Relaxed surfaces of Tl2Sb2S (R-3m)

Miller indices refer to the conventional cell with roughly a = 4.3 Å, c = 29.0 Å. A slab's termination, or an adsorbate's site, needn't be the most stable one. Unless it was free, the lattice is the bulk crystal's, which may come from another functional.

A (0001) slab (2 S, 4 Sb and 4 Tl atoms), relaxed in r2SCAN+rVV10 with the first 4 atoms held:
10
Lattice="4.2511 0 0 -2.1256 3.6816 0 0 0 31.4021" pbc="T T F"
Sb 0 0 12.896
Sb 2.126 1.227 14.436
Tl 0 2.454 16.966
S 0 0 18.549
Tl 0 0 7.147
S 2.126 1.227 8.775
Tl 0 2.454 10.365
Tl 2.126 1.227 20.137
Sb 0 2.454 22.691
Sb 0 0 24.237
